Relaxed structures from a DFT study of the Σ13 (320)[001] symmetric tilt grain boundary in CsCl-type IrAl

They can include metastable forms and reference structures, such as a clean host or a free molecule. Learned potentials proposed many of the starting structures, and made any amorphous part.

One form of the boundary (30 Al and 30 Ir atoms), relaxed in r2SCAN:
60
Lattice="2.9936 0 0 0 10.7936 0 0 0 25.922" pbc="T T T"
Ir 1.497 8.285 0.269
Al 0 10.351 0.655
Ir 1.497 1.642 1.03
Al 0 3.742 1.461
Ir 1.497 5.83 1.913
Al 0 7.897 2.385
Ir 1.497 9.957 2.749
Al 0 1.244 3.082
Ir 1.497 3.334 3.465
Al 0 5.441 4.013
Ir 1.497 7.533 4.48
Al 0 9.579 5.011
Ir 1.497 0.912 5.134
Al 0 3.001 5.523
Ir 1.497 4.939 5.966
Al 0 7.272 6.751
Al 0 0.829 7.183
Ir 1.497 9.474 7.22
Al 0 3.852 8.379
Ir 1.497 5.939 8.388
Ir 1.497 1.762 9.07
Al 0 10.305 9.405
Ir 1.497 8.336 9.918
Al 0 6.292 10.329
Ir 1.497 4.196 10.739
Al 0 2.12 11.119
Ir 1.497 0.048 11.543
Al 0 8.753 11.887
Ir 1.497 6.661 12.404
Al 0 4.569 12.774
Ir 1.497 2.509 13.23
Al 0 0.443 13.616
Ir 1.497 9.152 13.991
Al 0 7.051 14.422
Ir 1.497 4.963 14.874
Al 0 2.897 15.346
Ir 1.497 0.837 15.71
Al 0 9.55 16.043
Ir 1.497 7.46 16.426
Al 0 5.353 16.974
Ir 1.497 3.26 17.441
Al 0 1.214 17.972
Ir 1.497 9.882 18.095
Al 0 7.793 18.484
Ir 1.497 5.854 18.927
Al 0 3.521 19.712
Al 0 9.964 20.144
Ir 1.497 1.32 20.181
Ir 1.497 4.854 21.349
Al 0 6.942 21.34
Ir 1.497 9.031 22.031
Al 0 0.489 22.366
Ir 1.497 2.457 22.879
Al 0 4.501 23.29
Ir 1.497 6.598 23.7
Al 0 8.673 24.08
Ir 1.497 10.745 24.504
Al 0 2.041 24.848
Ir 1.497 4.132 25.365
Al 0 6.225 25.735

One form of the boundary (30 Al and 30 Ir atoms), relaxed in r2SCAN:
60
Lattice="2.9936 0 0 0 10.7936 0 0 0 25.8549" pbc="T T T"
Ir 0 1.051 0.352
Al 1.497 3.109 0.783
Ir 0 5.178 1.167
Al 1.497 7.258 1.564
Ir 0 9.343 2.002
Al 1.497 0.652 2.402
Ir 0 2.722 2.872
Al 1.497 4.766 3.304
Ir 0 6.852 3.605
Al 1.497 8.938 4.097
Ir 0 0.25 4.434
Al 1.497 2.312 5.035
Ir 0 4.377 5.391
Al 1.497 6.484 5.675
Ir 0 8.533 6.078
Al 1.497 10.508 6.447
Ir 0 1.836 7.082
Ir 0 6.271 7.642
Al 1.497 4.101 7.705
Al 1.497 0.432 8.832
Ir 0 8.977 8.977
Al 1.497 6.913 9.538
Ir 0 4.716 9.968
Al 1.497 2.737 10.335
Ir 0 0.667 10.843
Al 1.497 9.346 11.062
Ir 0 7.311 11.632
Al 1.497 5.201 11.984
Ir 0 3.115 12.461
Al 1.497 1.031 12.89
Ir 0 9.742 13.279
Al 1.497 7.685 13.71
Ir 0 5.616 14.094
Al 1.497 3.536 14.492
Ir 0 1.451 14.929
Al 1.497 10.141 15.329
Ir 0 8.072 15.799
Al 1.497 6.028 16.231
Ir 0 3.942 16.533
Al 1.497 1.856 17.025
Ir 0 10.543 17.362
Al 1.497 8.482 17.962
Ir 0 6.417 18.319
Al 1.497 4.31 18.603
Ir 0 2.26 19.005
Al 1.497 0.286 19.374
Ir 0 8.957 20.01
Ir 0 4.523 20.569
Al 1.497 6.692 20.633
Al 1.497 10.362 21.759
Ir 0 1.817 21.904
Al 1.497 3.881 22.466
Ir 0 6.077 22.896
Al 1.497 8.057 23.262
Ir 0 10.126 23.77
Al 1.497 1.447 23.99
Ir 0 3.483 24.559
Al 1.497 5.592 24.912
Ir 0 7.679 25.388
Al 1.497 9.763 25.817

One form of the boundary (58 Al and 58 Ir atoms), relaxed in r2SCAN:
116
Lattice="5.9872 0 0 0 10.7936 0 0 0 25.1242" pbc="T T T"
Al 2.947 8.201 0.158
Al 5.944 8.199 0.159
Ir 1.455 10.291 0.396
Ir 4.453 10.283 0.398
Al 2.955 1.629 0.675
Al 5.95 1.626 0.693
Ir 1.448 3.696 1.147
Ir 4.442 3.699 1.155
Al 2.929 5.786 1.871
Al 5.929 5.782 1.852
Ir 1.455 7.884 2.261
Ir 4.441 7.858 2.282
Al 2.963 9.934 2.524
Al 5.955 9.953 2.528
Ir 1.486 1.262 2.687
Ir 4.444 1.261 2.684
Al 2.906 3.419 3.199
Al 5.93 3.395 3.229
Ir 1.346 5.487 3.939
Ir 4.387 5.403 4.01
Al 5.982 1.202 4.648
Ir 1.485 9.762 4.645
Ir 4.487 9.76 4.646
Al 2.993 1.068 4.661
Al 2.943 7.475 4.696
Al 5.946 7.535 4.659
Ir 0.01 3.69 5.654
Al 3.317 3.683 5.894
Ir 1.507 1.442 6.571
Ir 4.529 1.41 6.589
Al 0.029 10.066 6.758
Al 3.011 10.063 6.763
Al 0.055 5.792 7.033
Ir 1.522 7.932 6.997
Ir 4.53 7.922 6.984
Al 3.037 5.917 7.53
Ir 1.551 3.873 8.015
Ir 4.575 3.856 8.093
Al 0.046 1.809 8.572
Al 3.03 1.823 8.558
Ir 1.537 10.474 8.867
Ir 4.521 10.467 8.868
Al 0.034 8.357 9.082
Al 3.035 8.365 9.097
Ir 1.531 6.324 9.597
Ir 4.551 6.321 9.599
Al 0.07 4.263 10.11
Al 3.037 4.258 10.094
Ir 1.546 2.194 10.599
Ir 4.533 2.194 10.604
Al 0.037 0.094 10.909
Al 3.037 0.093 10.911
Ir 1.535 8.787 11.217
Ir 4.535 8.785 11.217
Al 3.041 6.693 11.648
Al 0.049 6.696 11.674
Ir 1.551 4.636 12.228
Ir 4.538 4.638 12.223
Al 0.044 2.594 12.721
Al 3.041 2.593 12.721
Ir 1.534 0.51 12.96
Ir 4.532 0.502 12.959
Al 3.033 9.164 13.237
Al 0.037 9.167 13.255
Ir 1.545 7.094 13.718
Ir 4.539 7.098 13.71
Al 0.058 5.011 14.414
Al 3.058 5.007 14.433
Ir 1.546 2.935 14.845
Ir 4.533 2.91 14.823
Al 0.032 0.841 15.091
Al 3.024 0.859 15.086
Ir 1.543 9.532 15.246
Ir 4.501 9.532 15.249
Al 0.057 7.399 15.791
Al 3.082 7.374 15.761
Ir 4.641 5.307 16.501
Ir 1.6 5.391 16.572
Ir 1.5 1.034 17.208
Ir 4.502 1.032 17.207
Al 0.042 3.258 17.221
Al 0.005 9.592 17.21
Al 2.995 9.725 17.223
Al 3.044 3.319 17.258
Ir 5.977 7.104 18.216
Al 2.67 7.11 18.456
Ir 4.48 9.352 19.133
Ir 1.459 9.383 19.151
Al 2.976 0.731 19.325
Al 5.958 0.728 19.32
Ir 1.457 2.872 19.546
Ir 4.465 2.862 19.56
Al 5.932 5.001 19.596
Al 2.95 4.877 20.093
Ir 4.436 6.921 20.577
Ir 1.413 6.937 20.656
Al 2.957 8.971 21.121
Al 5.941 8.985 21.134
Ir 1.466 0.326 21.43
Ir 4.45 0.32 21.429
Al 5.954 2.437 21.644
Al 2.953 2.429 21.659
Ir 1.436 4.473 22.161
Ir 4.456 4.469 22.159
Al 2.95 6.535 22.656
Al 5.918 6.531 22.672
Ir 1.454 8.599 23.166
Ir 4.441 8.6 23.161
Al 2.951 10.7 23.473
Al 5.95 10.7 23.471
Ir 1.452 2.008 23.779
Ir 4.453 2.006 23.78
Al 2.946 4.1 24.21
Al 5.939 4.098 24.236
Ir 1.449 6.155 24.786
Ir 4.437 6.157 24.79

One form of the boundary (32 Al and 32 Ir atoms), relaxed in r2SCAN:
64
Lattice="2.9936 0 0 0 10.7936 0 0 0 27.5864" pbc="T T T"
Ir 1.497 8.651 0.36
Al 0 10.735 0.746
Ir 1.497 2.017 1.249
Al 0 4.107 1.555
Ir 1.497 6.191 2.002
Al 0 8.276 2.416
Ir 1.497 10.336 2.872
Al 0 1.608 3.304
Ir 1.497 3.708 3.648
Al 0 5.801 4.05
Ir 1.497 7.879 4.504
Al 0 9.948 4.987
Ir 1.497 1.218 5.371
Al 0 3.308 5.699
Ir 1.497 5.399 6.07
Al 0 7.497 6.622
Ir 1.497 9.586 7.077
Al 0 0.84 7.634
Ir 1.497 2.971 7.745
Al 0 5.063 8.13
Ir 1.497 6.999 8.586
Al 0 9.338 9.341
Ir 1.497 0.749 9.848
Al 0 2.892 9.79
Al 0 5.968 10.946
Ir 1.497 8.06 11.004
Ir 1.497 3.867 11.655
Al 0 1.601 12.019
Ir 1.497 10.439 12.562
Al 0 8.406 12.956
Ir 1.497 6.301 13.327
Al 0 4.216 13.689
Ir 1.497 2.143 14.153
Al 0 0.058 14.54
Ir 1.497 8.777 15.042
Al 0 6.687 15.348
Ir 1.497 4.602 15.795
Al 0 2.518 16.209
Ir 1.497 0.458 16.665
Al 0 9.185 17.097
Ir 1.497 7.086 17.441
Al 0 4.992 17.843
Ir 1.497 2.915 18.297
Al 0 0.845 18.78
Ir 1.497 9.576 19.164
Al 0 7.486 19.492
Ir 1.497 5.395 19.863
Al 0 3.296 20.415
Ir 1.497 1.207 20.87
Al 0 9.954 21.427
Ir 1.497 7.823 21.538
Al 0 5.731 21.923
Ir 1.497 3.794 22.379
Al 0 1.456 23.134
Al 0 7.902 23.583
Ir 1.497 10.045 23.641
Al 0 4.826 24.739
Ir 1.497 2.733 24.797
Ir 1.497 6.926 25.448
Al 0 9.192 25.813
Ir 1.497 0.354 26.355
Al 0 2.388 26.749
Ir 1.497 4.493 27.12
Al 0 6.578 27.482

One form of the boundary (30 Al and 30 Ir atoms), relaxed in r2SCAN:
60
Lattice="2.9936 0 0 0 10.7936 0 0 0 25.9222" pbc="T T T"
Al 0 7.897 0.032
Ir 1.497 9.957 0.396
Al 0 1.244 0.729
Ir 1.497 3.334 1.112
Al 0 5.441 1.66
Ir 1.497 7.534 2.127
Al 0 9.58 2.658
Ir 1.497 0.912 2.781
Al 0 3.001 3.17
Ir 1.497 4.94 3.613
Al 0 7.272 4.399
Al 0 0.83 4.83
Ir 1.497 9.474 4.867
Al 0 3.851 6.026
Ir 1.497 5.939 6.035
Ir 1.497 1.762 6.716
Al 0 10.304 7.051
Ir 1.497 8.336 7.565
Al 0 6.292 7.976
Ir 1.497 4.196 8.386
Al 0 2.12 8.766
Ir 1.497 0.048 9.189
Al 0 8.752 9.534
Ir 1.497 6.661 10.051
Al 0 4.569 10.421
Ir 1.497 2.509 10.877
Al 0 0.442 11.263
Ir 1.497 9.151 11.637
Al 0 7.051 12.069
Ir 1.497 4.963 12.521
Al 0 2.896 12.993
Ir 1.497 0.836 13.357
Al 0 9.55 13.69
Ir 1.497 7.459 14.073
Al 0 5.352 14.621
Ir 1.497 3.26 15.088
Al 0 1.214 15.619
Ir 1.497 9.881 15.742
Al 0 7.793 16.131
Ir 1.497 5.854 16.574
Al 0 3.521 17.36
Ir 1.497 1.319 17.828
Al 0 9.964 17.791
Ir 1.497 4.855 18.996
Al 0 6.942 18.987
Ir 1.497 9.032 19.678
Al 0 0.489 20.012
Ir 1.497 2.458 20.526
Al 0 4.502 20.937
Ir 1.497 6.598 21.347
Al 0 8.674 21.727
Ir 1.497 10.746 22.15
Al 0 2.041 22.495
Ir 1.497 4.133 23.012
Al 0 6.225 23.382
Ir 1.497 8.285 23.838
Al 0 10.351 24.224
Ir 1.497 1.642 24.599
Al 0 3.743 25.03
Ir 1.497 5.831 25.482

One form of the boundary (30 Al and 30 Ir atoms), relaxed in r2SCAN:
60
Lattice="2.9936 0 0 0 10.7936 0 0 0 25.8547" pbc="T T T"
Ir 1.497 9.344 0.163
Al 0 0.653 0.563
Ir 1.497 2.723 1.033
Al 0 4.767 1.465
Ir 1.497 6.853 1.767
Al 0 8.939 2.259
Ir 1.497 0.251 2.596
Al 0 2.313 3.197
Ir 1.497 4.378 3.553
Al 0 6.485 3.837
Ir 1.497 8.534 4.239
Al 0 10.509 4.608
Ir 1.497 1.837 5.244
Ir 1.497 6.272 5.803
Al 0 4.102 5.867
Al 0 0.431 6.993
Ir 1.497 8.976 7.139
Al 0 6.912 7.7
Ir 1.497 4.715 8.129
Al 0 2.736 8.496
Ir 1.497 0.666 9.004
Al 0 9.345 9.224
Ir 1.497 7.31 9.793
Al 0 5.2 10.146
Ir 1.497 3.113 10.622
Al 0 1.03 11.051
Ir 1.497 9.741 11.441
Al 0 7.684 11.872
Ir 1.497 5.614 12.255
Al 0 3.534 12.653
Ir 1.497 1.45 13.091
Al 0 10.14 13.49
Ir 1.497 8.07 13.961
Al 0 6.027 14.393
Ir 1.497 3.941 14.694
Al 0 1.855 15.186
Ir 1.497 10.542 15.523
Al 0 8.481 16.124
Ir 1.497 6.416 16.48
Al 0 4.309 16.764
Ir 1.497 2.259 17.167
Al 0 0.285 17.535
Ir 1.497 8.957 18.172
Ir 1.497 4.522 18.731
Al 0 6.692 18.794
Al 0 10.363 19.921
Ir 1.497 1.818 20.066
Al 0 3.882 20.628
Ir 1.497 6.078 21.057
Al 0 8.058 21.423
Ir 1.497 10.127 21.932
Al 0 1.448 22.151
Ir 1.497 3.484 22.721
Al 0 5.593 23.073
Ir 1.497 7.68 23.549
Al 0 9.764 23.978
Ir 1.497 1.052 24.368
Al 0 3.11 24.799
Ir 1.497 5.179 25.183
Al 0 7.259 25.581

The cleaved cell (30 Al and 30 Ir atoms), relaxed in r2SCAN with forces of up to 0.16 eV/Å left:
60
Lattice="2.9936 0 0 0 10.7936 0 0 0 38.8549" pbc="T T F"
Al 1.499 10.748 7.088
Ir 0.002 8.858 7.551
Al 1.499 6.79 7.677
Ir 0.002 4.851 8.35
Al 1.499 2.826 8.503
Ir 0.002 0.753 9.002
Al 1.499 9.361 9.504
Ir 0.002 7.311 9.988
Al 1.499 5.229 10.307
Ir 0.002 3.121 10.751
Al 1.499 1.07 11.107
Ir 0.002 9.796 11.578
Al 1.499 7.692 12.007
Ir 0.002 5.62 12.419
Al 1.499 3.539 12.775
Ir 0.002 1.455 13.214
Al 1.499 10.17 13.642
Ir 0.002 8.097 14.099
Al 1.499 6.038 14.528
Ir 0.002 3.946 14.827
Al 1.499 1.87 15.31
Ir 0.002 10.56 15.675
Al 1.499 8.5 16.263
Ir 0.002 6.431 16.607
Al 1.499 4.322 16.894
Ir 0.002 2.28 17.293
Al 1.499 0.319 17.694
Ir 0.002 8.969 18.307
Ir 0.002 4.549 18.857
Al 1.499 6.714 18.93
Al 1.499 10.356 20.063
Ir 0.002 1.814 20.183
Al 1.499 3.881 20.74
Ir 0.002 6.091 21.185
Al 1.499 8.065 21.577
Ir 0.002 10.139 22.076
Al 1.499 1.455 22.281
Ir 0.002 3.489 22.834
Al 1.499 5.61 23.192
Ir 0.002 7.692 23.694
Al 1.499 9.769 24.137
Ir 0.002 1.055 24.503
Al 1.499 3.117 24.904
Ir 0.002 5.198 25.286
Al 1.499 7.281 25.746
Ir 0.002 9.354 26.179
Al 1.499 0.652 26.585
Ir 0.002 2.741 26.97
Al 1.499 4.813 27.398
Ir 0.002 6.875 27.777
Al 1.499 8.967 28.316
Ir 0.002 0.256 28.605
Al 1.499 2.332 29.08
Ir 0.002 4.421 29.398
Al 1.499 6.561 29.937
Ir 0.002 8.632 30.284
Al 1.499 10.632 30.869
Ir 0.002 1.933 31.027
Al 1.499 3.922 31.63
Ir 0.002 5.922 31.767
